Relaxed structures from a DFT study of H on N's site at the perfect basal screw dislocation in GaN (P63mc)

They can include metastable forms and reference structures, such as a clean host or a free molecule. Learned potentials proposed many of the starting structures, and made any amorphous part.

The defect in the dipole's cell (Ga288HN287, charge -2), relaxed in r2SCAN:
576
Lattice="16.6421 -15.5336 1.5917 16.5744 15.5336 -1.592 0 0 12.7345" pbc="T T T"
N 23.268 7.458 -0.739
Ga 10.37 8.061 -0.585
Ga 21.432 8.105 -0.555
N 21.418 4.913 -0.489
N 12.213 7.439 -0.452
N 21.436 10.053 -0.51
Ga 12.22 5.491 -0.414
Ga 17.734 5.518 -0.367
N 17.737 7.466 -0.429
Ga 15.895 8.097 -0.399
N 15.9 10.045 -0.376
Ga 12.207 10.668 -0.432
Ga 17.736 10.689 -0.39
N 15.903 4.867 -0.336
N 17.734 12.636 -0.301
Ga 15.895 13.272 -0.251
N 12.208 2.258 -0.202
N 17.724 2.278 -0.214
Ga 15.888 2.917 -0.188
Ga 17.758 0.332 0.046
N 15.933 -0.317 0.096
Ga 12.24 0.314 0.157
N 3.861 2.277 0.228
Ga 29.743 2.91 0.246
N 17.772 -2.899 0.302
Ga 15.931 -2.268 0.276
N 12.248 -2.918 0.371
Ga 21.477 -2.299 0.39
N 10.434 -0.325 0.361
N 26.029 2.262 0.396
Ga 10.414 -2.267 0.516
N 10.405 -5.494 0.635
Ga 7.61 2.897 0.574
N 7.612 4.848 0.635
Ga 26.054 5.502 0.602
Ga 23.292 -4.954 0.696
N 23.254 -3.042 0.706
Ga 24.229 2.914 0.836
Ga 24.204 8.097 0.837
Ga 6.701 -4.84 0.915
N 24.214 4.864 0.867
N 27.019 -5.526 1.019
N 6.69 -2.889 0.953
Ga 9.444 5.474 0.984
N 9.433 7.425 0.989
Ga 20.496 5.53 1.12
N 20.499 7.473 1.051
Ga 13.134 8.086 1.146
Ga 20.504 10.689 1.101
Ga 4.856 -2.265 1.177
Ga 27.005 -2.261 1.201
N 9.396 2.243 1.242
N 20.477 2.28 1.239
N 13.147 4.855 1.198
N 18.663 4.878 1.223
Ga 14.978 5.505 1.245
N 14.976 7.454 1.192
Ga 18.659 8.105 1.155
N 13.14 10.034 1.159
N 18.664 10.052 1.188
Ga 14.974 10.68 1.22
N 28.843 -2.918 1.293
Ga 6.647 0.353 1.322
N 14.974 12.628 1.325
Ga 18.66 13.274 1.297
N 4.84 -0.318 1.406
N 14.968 2.269 1.417
Ga 13.133 2.909 1.379
Ga 18.648 2.927 1.351
N 27 -0.33 1.534
N 32.545 -0.315 1.522
Ga 1.153 0.333 1.517
Ga 20.549 0.344 1.62
Ga 28.821 0.315 1.569
N 18.716 -0.308 1.656
Ga 14.997 0.322 1.667
N 15.005 -13.258 1.765
Ga 18.681 -12.611 1.778
H 23.652 -0.972 1.836
N 13.178 -0.325 1.761
N 28.815 2.272 1.832
N 18.694 -10.661 1.93
Ga 15.011 -10.03 1.937
N 15.01 -2.909 1.883
Ga 13.171 -2.273 1.935
Ga 18.705 -2.263 1.881
Ga 9.445 0.316 1.945
Ga 4.797 2.925 1.859
N 13.176 -10.671 2
Ga 20.532 -10.029 2.02
N 15.007 -8.078 1.996
Ga 18.694 -7.437 2.017
N 18.7 -5.484 1.997
Ga 15.009 -4.858 1.983
N 20.544 -2.886 2.009
N 6.591 2.241 2.041
Ga 26.985 2.911 1.99
N 20.528 -8.082 2.118
Ga 13.166 -7.446 2.058
N 13.172 -5.497 2.062
Ga 20.543 -4.85 2.081
N 9.465 -2.905 2.149
N 9.465 -8.079 2.215
Ga 9.474 -4.852 2.24
N 26.989 4.868 2.161
Ga 6.663 5.481 2.219
Ga 24.238 -7.47 2.346
N 24.238 -5.513 2.341
Ga 24.176 -2.469 2.339
N 23.243 2.248 2.448
N 23.269 7.457 2.444
N 7.634 -5.486 2.482
Ga 7.642 -2.253 2.534
Ga 23.277 5.506 2.479
Ga 26.081 -4.882 2.592
N 10.389 4.843 2.611
Ga 10.369 8.067 2.593
Ga 21.434 8.106 2.626
N 26.032 -2.915 2.73
N 21.435 4.878 2.695
N 12.212 7.442 2.729
N 21.436 10.053 2.673
Ga 12.21 10.671 2.747
N 3.921 -2.896 2.768
N 7.693 -0.314 2.755
Ga 10.376 2.899 2.831
Ga 21.434 2.924 2.774
N 15.902 4.868 2.845
Ga 12.219 5.493 2.768
Ga 17.734 5.516 2.811
N 17.737 7.464 2.752
Ga 15.896 8.096 2.783
N 15.901 10.044 2.805
Ga 17.738 10.688 2.792
Ga 29.776 -2.265 2.904
N 17.735 12.636 2.881
Ga 15.897 13.272 2.929
Ga 3.905 0.343 3.049
Ga 23.517 0.303 2.968
N 12.206 2.258 2.98
N 17.721 2.278 2.961
Ga 15.887 2.918 2.99
N 2.082 -0.312 3.08
N 29.8 -0.319 3.111
Ga 31.616 0.329 3.131
Ga 17.752 0.332 3.208
Ga 25.969 0.366 3.241
N 17.759 -13.255 3.35
N 15.93 -0.318 3.271
N 21.578 -0.283 3.254
Ga 12.239 0.314 3.338
Ga 15.927 -12.615 3.368
N 3.861 2.277 3.411
Ga 29.743 2.917 3.429
N 15.935 -10.664 3.517
Ga 17.772 -10.023 3.526
N 17.773 -2.9 3.48
Ga 15.933 -2.268 3.456
N 10.433 -0.326 3.543
N 21.462 -10.659 3.612
Ga 12.248 -10.03 3.611
N 17.77 -8.072 3.602
Ga 15.93 -7.441 3.587
N 15.935 -5.491 3.577
Ga 17.773 -4.852 3.575
N 12.247 -2.919 3.553
Ga 21.495 -2.245 3.605
N 26.062 2.346 3.616
N 12.24 -8.079 3.657
Ga 21.463 -7.45 3.72
N 21.467 -5.496 3.695
Ga 12.243 -4.864 3.658
Ga 10.413 -2.267 3.699
Ga 10.398 -7.447 3.796
N 10.404 -5.496 3.819
Ga 7.611 2.898 3.758
N 7.613 4.849 3.818
Ga 26.055 5.49 3.791
N 23.299 -8.098 3.913
Ga 23.305 -4.88 3.929
N 23.296 -2.916 3.981
Ga 24.23 2.912 3.993
Ga 24.205 8.094 4.021
Ga 6.702 -4.84 4.099
N 6.69 -2.89 4.137
N 24.207 4.862 4.053
N 27.019 -5.517 4.185
Ga 9.444 5.478 4.166
N 9.436 7.43 4.17
N 20.5 7.471 4.228
Ga 20.497 5.526 4.285
Ga 13.135 8.084 4.328
Ga 18.66 8.104 4.336
N 13.141 10.032 4.338
Ga 20.504 10.688 4.284
Ga 4.856 -2.266 4.36
Ga 27.013 -2.247 4.386
N 9.396 2.243 4.425
N 20.471 2.292 4.414
N 13.147 4.855 4.379
N 18.661 4.882 4.404
Ga 14.978 5.505 4.427
N 14.977 7.454 4.374
N 18.664 10.051 4.371
Ga 14.975 10.679 4.401
N 28.849 -2.917 4.462
Ga 6.646 0.353 4.505
Ga 18.64 2.934 4.523
N 14.979 12.627 4.505
Ga 18.66 13.274 4.48
N 4.84 -0.318 4.589
N 14.968 2.269 4.597
Ga 13.132 2.908 4.56
N 27.089 -0.317 4.67
N 32.548 -0.314 4.7
Ga 1.156 0.334 4.699
Ga 28.877 0.328 4.725
Ga 20.496 0.356 4.731
N 18.688 -0.313 4.814
Ga 14.995 0.321 4.845
N 15.006 -13.255 4.948
N 13.176 -0.325 4.942
Ga 18.682 -12.609 4.96
N 28.83 2.279 5.023
Ga 4.797 2.925 5.041
N 18.695 -10.658 5.113
Ga 15.011 -10.028 5.12
N 15.01 -2.909 5.064
Ga 13.17 -2.273 5.117
Ga 18.701 -2.266 5.062
Ga 9.445 0.316 5.128
N 13.175 -10.666 5.184
Ga 20.534 -10.023 5.201
N 15.008 -8.077 5.18
Ga 13.167 -7.445 5.241
Ga 18.695 -7.437 5.2
N 13.172 -5.496 5.246
N 18.699 -5.485 5.179
Ga 15.008 -4.858 5.165
N 20.537 -2.891 5.189
N 6.591 2.241 5.223
Ga 26.999 2.925 5.196
N 20.531 -8.074 5.297
Ga 20.54 -4.849 5.265
N 9.464 -2.905 5.332
N 9.465 -8.086 5.401
Ga 9.473 -4.853 5.423
N 26.991 4.875 5.365
Ga 6.664 5.482 5.401
Ga 24.24 -7.462 5.53
N 24.252 -5.508 5.532
Ga 24.303 -2.32 5.639
N 23.269 7.456 5.63
N 7.634 -5.487 5.666
Ga 7.641 -2.253 5.718
N 24.512 -0.473 5.739
N 23.191 2.342 5.676
Ga 23.274 5.505 5.664
Ga 26.104 -4.894 5.782
N 10.39 4.843 5.794
Ga 10.374 8.058 5.781
Ga 21.432 8.103 5.807
N 26.124 -2.969 5.931
N 7.692 -0.314 5.938
N 21.418 4.912 5.882
N 12.217 7.437 5.913
N 17.737 7.466 5.934
N 21.435 10.052 5.856
Ga 12.219 10.66 5.934
N 3.921 -2.897 5.952
Ga 10.376 2.899 6.014
Ga 21.371 2.984 5.966
N 15.901 4.867 6.027
Ga 12.221 5.49 5.952
Ga 17.732 5.519 5.992
Ga 15.896 8.096 5.966
N 15.901 10.044 5.988
Ga 17.737 10.688 5.974
Ga 29.781 -2.268 6.083
Ga 23.064 0.486 6.059
N 17.72 2.279 6.14
N 17.736 12.636 6.064
Ga 15.898 13.27 6.113
Ga 3.906 0.342 6.232
N 12.207 2.258 6.163
Ga 15.884 2.918 6.171
N 2.083 -0.312 6.263
N 29.816 -0.322 6.289
Ga 26.12 0.286 6.33
Ga 31.629 0.327 6.315
N 15.923 -0.318 6.449
N 21.393 -0.307 6.409
Ga 17.742 0.332 6.382
N 17.761 -13.254 6.532
Ga 12.239 0.314 6.52
Ga 15.93 -12.614 6.55
Ga 15.929 -2.268 6.637
N 3.861 2.276 6.593
Ga 29.755 2.917 6.615
N 15.936 -10.663 6.7
Ga 17.772 -10.023 6.709
N 12.247 -2.919 6.736
N 17.768 -2.902 6.66
N 10.432 -0.326 6.726
N 21.462 -10.658 6.794
Ga 12.252 -10.027 6.798
N 12.241 -8.077 6.841
N 17.77 -8.072 6.785
Ga 15.93 -7.441 6.771
N 15.933 -5.491 6.76
Ga 12.243 -4.864 6.842
Ga 17.771 -4.853 6.757
Ga 21.491 -2.275 6.785
N 26.023 2.25 6.778
Ga 21.465 -7.447 6.903
N 21.469 -5.495 6.876
Ga 10.413 -2.267 6.882
Ga 7.611 2.895 6.94
Ga 10.398 -7.446 6.979
N 10.404 -5.495 7.002
N 7.613 4.844 6.999
Ga 26.054 5.506 6.98
N 23.301 -8.098 7.095
Ga 23.312 -4.869 7.11
N 23.293 -2.925 7.173
Ga 24.228 2.921 7.203
N 24.212 4.866 7.241
Ga 24.202 8.098 7.206
Ga 6.701 -4.841 7.282
N 6.689 -2.89 7.321
N 27.032 -5.534 7.38
Ga 9.444 5.473 7.351
N 9.436 7.423 7.357
N 20.495 7.483 7.415
Ga 4.855 -2.266 7.544
Ga 20.485 5.544 7.477
Ga 13.137 8.08 7.513
Ga 18.655 8.109 7.521
N 13.146 10.026 7.527
Ga 20.503 10.688 7.468
Ga 27.045 -2.284 7.575
N 9.396 2.242 7.608
N 20.452 2.301 7.607
N 13.148 4.853 7.563
N 18.653 4.887 7.589
Ga 14.978 5.504 7.61
N 14.98 7.453 7.558
N 18.661 10.055 7.556
Ga 14.978 10.678 7.587
N 28.88 -2.93 7.653
Ga 6.646 0.352 7.69
Ga 13.132 2.907 7.744
Ga 18.62 2.941 7.711
N 14.986 12.625 7.692
Ga 18.658 13.273 7.665
N 4.839 -0.318 7.774
N 14.968 2.269 7.781
N 27.116 -0.348 7.851
N 32.552 -0.316 7.887
Ga 1.159 0.332 7.884
Ga 28.896 0.317 7.908
Ga 20.431 0.366 7.936
N 18.646 -0.316 8.004
Ga 14.992 0.321 8.028
N 15.015 -13.257 8.133
Ga 18.682 -12.61 8.144
N 13.174 -0.325 8.125
N 15.007 -2.91 8.246
Ga 18.689 -2.27 8.245
N 28.825 2.271 8.199
Ga 4.796 2.922 8.224
N 18.695 -10.659 8.296
Ga 15.014 -10.028 8.305
Ga 15.007 -4.859 8.348
Ga 13.169 -2.272 8.3
Ga 9.446 0.315 8.312
N 13.179 -10.666 8.369
Ga 20.534 -10.024 8.383
N 15.007 -8.077 8.363
Ga 13.166 -7.446 8.426
Ga 18.694 -7.439 8.383
N 13.17 -5.497 8.43
N 18.697 -5.487 8.361
Ga 20.538 -4.855 8.446
N 20.526 -2.896 8.37
N 6.591 2.24 8.407
Ga 26.984 2.895 8.359
N 20.531 -8.075 8.479
N 9.465 -2.904 8.517
N 26.987 4.852 8.537
N 9.464 -8.077 8.587
Ga 9.473 -4.852 8.607
Ga 6.662 5.474 8.581
Ga 24.241 -7.465 8.712
N 24.254 -5.514 8.712
N 7.634 -5.485 8.85
Ga 24.3 -2.301 8.804
N 23.267 7.459 8.814
Ga 7.642 -2.253 8.901
N 24.511 -0.447 8.906
N 23.179 2.343 8.859
Ga 23.271 5.509 8.85
Ga 26.104 -4.898 8.965
N 10.392 4.84 8.978
Ga 10.375 8.055 8.964
Ga 21.431 8.108 8.994
N 21.435 10.055 9.041
N 26.119 -2.971 9.115
N 3.92 -2.896 9.136
N 7.694 -0.315 9.122
N 21.414 4.917 9.065
Ga 12.222 5.488 9.136
N 12.219 7.435 9.098
N 17.736 7.468 9.12
Ga 12.218 10.66 9.117
Ga 10.377 2.896 9.198
Ga 21.361 2.989 9.155
N 15.899 4.868 9.213
Ga 17.728 5.522 9.18
Ga 15.894 8.097 9.152
N 15.899 10.045 9.176
Ga 17.735 10.69 9.161
Ga 29.79 -2.272 9.272
Ga 23.055 0.486 9.252
N 12.209 2.258 9.349
N 17.713 2.28 9.33
N 17.734 12.637 9.251
Ga 15.894 13.271 9.303
Ga 3.904 0.341 9.418
Ga 15.879 2.92 9.358
N 2.08 -0.313 9.451
N 29.82 -0.325 9.48
Ga 26.126 0.285 9.489
Ga 31.631 0.327 9.502
N 15.91 -0.32 9.638
N 21.378 -0.308 9.578
Ga 17.722 0.333 9.577
N 17.764 -13.255 9.716
Ga 15.933 -12.614 9.736
Ga 12.242 0.314 9.707
N 17.761 -2.904 9.844
Ga 15.923 -2.269 9.822
N 3.861 2.276 9.779
Ga 29.75 2.915 9.795
N 15.937 -10.664 9.884
Ga 17.773 -10.024 9.893
N 15.93 -5.492 9.944
Ga 17.767 -4.856 9.94
N 12.249 -2.917 9.921
N 10.435 -0.325 9.911
N 21.46 -10.662 9.976
Ga 12.248 -10.035 9.98
N 12.238 -8.082 10.025
N 17.769 -8.074 9.967
Ga 15.929 -7.442 9.954
Ga 12.245 -4.863 10.026
Ga 21.484 -2.28 9.96
N 26.021 2.248 9.954
Ga 21.466 -7.452 10.085
N 21.47 -5.499 10.057
Ga 10.414 -2.267 10.067
Ga 7.611 2.896 10.125
Ga 10.399 -7.442 10.164
N 10.405 -5.492 10.187
N 7.613 4.846 10.185
Ga 26.054 5.499 10.157
N 23.298 -8.109 10.272
Ga 23.313 -4.868 10.282
N 23.294 -2.917 10.342
Ga 24.226 2.919 10.385
N 24.212 4.864 10.422
Ga 24.203 8.097 10.389
Ga 6.701 -4.839 10.466
N 6.69 -2.889 10.504
Ga 9.447 5.469 10.535
N 9.44 7.418 10.541
N 27.033 -5.537 10.565
N 20.495 7.484 10.6
Ga 4.855 -2.266 10.728
N 13.148 4.854 10.749
Ga 20.484 5.546 10.664
N 14.978 7.453 10.744
Ga 13.135 8.082 10.699
Ga 18.655 8.11 10.706
N 13.14 10.03 10.715
N 18.662 10.055 10.74
Ga 20.503 10.688 10.653
N 28.875 -2.929 10.837
Ga 27.039 -2.286 10.755
N 9.397 2.242 10.792
N 20.451 2.296 10.792
N 18.654 4.886 10.773
Ga 14.978 5.504 10.797
Ga 14.973 10.68 10.773
Ga 18.659 13.273 10.85
Ga 6.646 0.352 10.873
Ga 13.133 2.907 10.931
Ga 18.621 2.939 10.898
N 14.972 12.628 10.88
N 4.84 -0.318 10.958
N 27.103 -0.345 11.03
N 14.97 2.27 10.97
N 32.541 -0.315 11.081
Ga 1.151 0.331 11.072
Ga 28.888 0.317 11.092
Ga 20.427 0.358 11.124
N 18.642 -0.319 11.187
Ga 14.998 0.322 11.222
N 15.012 -13.257 11.315
Ga 18.681 -12.612 11.329
N 13.179 -0.324 11.314
N 15.01 -2.909 11.435
Ga 18.684 -2.272 11.425
N 28.823 2.271 11.379
Ga 4.797 2.924 11.409
N 18.693 -10.662 11.481
Ga 15.013 -10.029 11.488
N 15.008 -8.078 11.548
N 18.69 -5.491 11.543
Ga 15.008 -4.859 11.534
N 20.516 -2.907 11.541
Ga 13.171 -2.272 11.486
Ga 9.446 0.315 11.496
Ga 26.985 2.902 11.535
N 13.178 -10.669 11.551
Ga 20.532 -10.029 11.565
Ga 13.166 -7.448 11.609
Ga 18.691 -7.442 11.566
N 13.172 -5.498 11.614
Ga 20.531 -4.865 11.623
N 6.591 2.241 11.592
N 20.527 -8.083 11.657
N 9.465 -2.903 11.7
N 26.988 4.856 11.715
N 9.465 -8.082 11.768
Ga 9.473 -4.85 11.791
Ga 6.663 5.478 11.768
Ga 24.244 -7.488 11.883
N 24.261 -5.545 11.872
N 7.635 -5.485 12.033
Ga 24.291 -2.32 11.973
N 23.186 2.34 12.031
Ga 23.274 5.507 12.033
Ga 26.099 -4.902 12.144
Ga 7.642 -2.252 12.085
N 24.506 -0.469 12.189
N 10.39 4.84 12.164
N 26.111 -2.974 12.292
N 3.921 -2.896 12.32
N 7.693 -0.314 12.306
Ga 21.369 2.984 12.337
Ga 23.044 0.489 12.428
Ga 10.377 2.897 12.383
Ga 29.772 -2.269 12.463
N 2.082 -0.313 12.633
Ga 3.905 0.342 12.601
N 21.383 -0.328 12.743
N 29.782 -0.322 12.684
Ga 26.132 0.305 12.667
Ga 31.606 0.325 12.695
N 17.76 -13.256 12.901
Ga 15.928 -12.617 12.921
N 15.936 -10.665 13.069
Ga 17.772 -10.025 13.078
Ga 15.93 -7.442 13.139
N 15.934 -5.491 13.129
Ga 17.773 -4.853 13.128
N 21.46 -10.659 13.162
Ga 12.249 -10.035 13.163
N 12.239 -8.083 13.208
N 17.77 -8.074 13.154
N 21.442 -5.525 13.239
Ga 12.244 -4.864 13.21
Ga 21.452 -7.469 13.268
Ga 10.399 -7.444 13.346
N 23.298 -8.101 13.459
